Relaxed structures: PtS2Cl2

Sheets with different numbers of (100) layers were taken from layered PtS2Cl2, stacked as in the bulk. Indices refer to the conventional cell of the ordered crystal (C2/m). Each sheet stands free in vacuum, and its atoms and in-plane lattice relaxed.

PtS2Cl2 (C2/m), relaxed in rVV10 (VASP):
{"group": "C2/m", "cell": {"a": 13.306, "b": 3.658, "c": 4.413, "beta": 98.21}, "sites": [["Cl", "4i", 0.1693, 0, 0.2539], ["Pt", "2a", 0, 0, 0], ["S", "4i", 0.0557, 0.5, 0.6971]]}

A sheet of PtS2Cl2 (C2/m), 1 layer, relaxed in HSE06+D3 (VASP):
5
Lattice="4.3119 0 0 0 3.5861 0 0 0 17.4611" pbc="T T F"
Cl 3.597 0 6.529
S 1.402 1.793 8.027
Pt 0 0 8.731
S 2.91 1.793 9.435
Cl 0.715 0 10.932

A sheet of PtS2Cl2 (C2/m), 1 layer, relaxed in rVV10 (VASP):
5
Lattice="4.3987 0 0 0 3.6584 0 0 0 17.4611" pbc="T T F"
Cl 3.629 0 6.49
S 1.439 1.829 7.997
Pt 0 0 8.731
S 2.959 1.829 9.465
Cl 0.769 0 10.971

A sheet of PtS2Cl2 (C2/m), 1 layer, relaxed in r2SCAN+D3(BJ) (our DFT code):
5
Lattice="4.3425 0 0 0 3.598 0 0 0 17.4611" pbc="T T F"
Cl 3.601 0 6.522
S 1.413 1.799 8.015
Pt 0 0 8.731
S 2.93 1.799 9.446
Cl 0.741 0 10.939

A sheet of PtS2Cl2 (C2/m), 2 layers, relaxed in HSE06+D3 (VASP):
10
Lattice="4.3123 0 0 0 3.5849 0 0 0 24.061" pbc="T T F"
Cl 3.659 0 6.38
S 1.467 1.792 7.878
Pt 0.064 0 8.581
S 2.975 1.792 9.287
Cl 0.788 0 10.777
Cl 2.588 1.792 13.284
S 0.401 0 14.774
Pt 3.312 1.792 15.48
S 1.909 0 16.183
Cl 4.029 1.792 17.681

A sheet of PtS2Cl2 (C2/m), 2 layers, relaxed in rVV10 (VASP):
10
Lattice="4.4052 0 0 0 3.656 0 0 0 24.061" pbc="T T F"
Cl 3.673 0 6.466
S 1.482 1.828 7.974
Pt 0.039 0 8.708
S 3.004 1.828 9.444
Cl 0.824 0 10.942
Cl 2.625 1.828 13.119
S 0.445 0 14.617
Pt 3.41 1.828 15.353
S 1.967 0 16.087
Cl 4.182 1.828 17.595

A sheet of PtS2Cl2 (C2/m), 2 layers, relaxed in r2SCAN+D3(BJ) (our DFT code):
10
Lattice="4.3455 0 0 0 3.595 0 0 0 24.061" pbc="T T F"
Cl 3.647 0 6.491
S 1.459 1.798 7.986
Pt 0.045 0 8.7
S 2.978 1.798 9.418
Cl 0.8 0 10.901
Cl 2.603 1.798 13.16
S 0.425 0 14.643
Pt 3.357 1.798 15.361
S 1.943 0 16.075
Cl 4.101 1.798 17.57

A sheet of PtS2Cl2 (C2/m), 3 layers, relaxed in HSE06+D3 (VASP):
15
Lattice="4.3121 0 0 0 3.5846 0 0 0 30.6608" pbc="T T F"
Cl 3.694 0 6.232
S 1.502 1.792 7.731
Pt 0.1 0 8.434
S 3.01 1.792 9.139
Cl 0.824 0 10.629
Cl 2.649 1.792 13.135
S 0.466 0 14.626
Pt 3.376 1.792 15.33
S 1.974 0 16.035
Cl 4.104 1.792 17.525
Cl 1.616 0 20.032
S 3.742 1.792 21.522
Pt 2.341 0 22.227
S 0.938 1.792 22.93
Cl 3.058 0 24.429

A sheet of PtS2Cl2 (C2/m), 3 layers, relaxed in rVV10 (VASP):
15
Lattice="4.4066 0 0 0 3.6558 0 0 0 30.6608" pbc="T T F"
Cl 3.696 0 6.448
S 1.504 1.828 7.956
Pt 0.061 0 8.69
S 3.028 1.828 9.425
Cl 0.847 0 10.924
Cl 2.662 1.828 13.096
S 0.485 0 14.595
Pt 3.45 1.828 15.33
S 2.009 0 16.066
Cl 4.238 1.828 17.565
Cl 1.646 0 19.737
S 3.873 1.828 21.236
Pt 2.432 0 21.971
S 0.989 1.828 22.705
Cl 3.204 0 24.213

A sheet of PtS2Cl2 (C2/m), 3 layers, relaxed in r2SCAN+D3(BJ) (our DFT code):
15
Lattice="4.3459 0 0 0 3.5944 0 0 0 30.6608" pbc="T T F"
Cl 3.673 0 6.463
S 1.486 1.797 7.957
Pt 0.071 0 8.672
S 3.004 1.797 9.389
Cl 0.827 0 10.873
Cl 2.644 1.797 13.129
S 0.47 0 14.614
Pt 3.403 1.797 15.33
S 1.989 0 16.047
Cl 4.161 1.797 17.531
Cl 1.633 0 19.788
S 3.801 1.797 21.271
Pt 2.389 0 21.989
S 0.974 1.797 22.704
Cl 3.133 0 24.198

A sheet of PtS2Cl2 (C2/m), 4 layers, relaxed in HSE06+D3 (VASP):
20
Lattice="4.3119 0 0 0 3.5845 0 0 0 37.2607" pbc="T T F"
Cl 3.708 0 6.096
S 1.517 1.792 7.595
Pt 0.114 0 8.298
S 3.025 1.792 9.004
Cl 0.84 0 10.493
Cl 2.674 1.792 12.997
S 0.493 0 14.487
Pt 3.403 1.792 15.191
S 2.001 0 15.895
Cl 4.133 1.792 17.385
Cl 1.683 0 19.876
S 3.815 1.792 21.365
Pt 2.413 0 22.07
S 1.011 1.792 22.774
Cl 3.142 0 24.264
Cl 0.665 1.792 26.768
S 2.792 0 28.257
Pt 1.39 1.792 28.963
S 4.299 0 29.666
Cl 2.108 1.792 31.164

A sheet of PtS2Cl2 (C2/m), 4 layers, relaxed in rVV10 (VASP):
20
Lattice="4.4071 0 0 0 3.6558 0 0 0 37.2607" pbc="T T F"
Cl 3.716 0 6.423
S 1.524 1.828 7.931
Pt 0.081 0 8.664
S 3.047 1.828 9.4
Cl 0.867 0 10.899
Cl 2.687 1.828 13.074
S 0.51 0 14.574
Pt 3.476 1.828 15.309
S 2.034 0 16.045
Cl 4.264 1.828 17.545
Cl 1.681 0 19.716
S 3.911 1.828 21.216
Pt 2.469 0 21.951
S 1.028 1.828 22.687
Cl 3.257 0 24.187
Cl 0.67 1.828 26.362
S 2.897 0 27.861
Pt 1.457 1.828 28.596
S 0.014 0 29.33
Cl 2.229 1.828 30.838

A sheet of PtS2Cl2 (C2/m), 4 layers, relaxed in r2SCAN+D3(BJ) (our DFT code):
20
Lattice="4.3463 0 0 0 3.5939 0 0 0 37.2607" pbc="T T F"
Cl 3.69 0 6.435
S 1.503 1.797 7.93
Pt 0.088 0 8.644
S 3.021 1.797 9.362
Cl 0.844 0 10.845
Cl 2.668 1.797 13.102
S 0.494 0 14.586
Pt 3.427 1.797 15.303
S 2.013 0 16.019
Cl 4.187 1.797 17.503
Cl 1.676 0 19.757
S 3.849 1.797 21.241
Pt 2.436 0 21.958
S 1.022 1.797 22.675
Cl 3.195 0 24.159
Cl 0.673 1.797 26.416
S 2.842 0 27.899
Pt 1.429 1.797 28.617
S 0.014 0 29.331
Cl 2.173 1.797 30.826
